Relaxed structures: RbAlHf2S5O

In RbAlHf2S5O, every Rb atom was replaced by K or Cs. Each began in the structure of RbAlHf2S5O, and the atoms and the lattice relaxed within its symmetry.

KAlHf2S5O (Amm2), held on the lattice of RbAlHf2S5O, relaxed in PBE (VASP):
{"group": "Amm2", "cell": {"a": 4.952, "b": 9.159, "c": 10.24}, "sites": [["Al", "2a", 0, 0, 0.0061], ["Hf", "4d", 0, 0.2138, 0.7577], ["K", "2b", 0.5, 0, 0.4494], ["O", "2a", 0, 0, 0.8265], ["S", "2a", 0, 0, 0.2284], ["S", "4d", 0, 0.2444, 0.5003], ["S", "4e", 0.5, 0.2023, 0.7368]]}
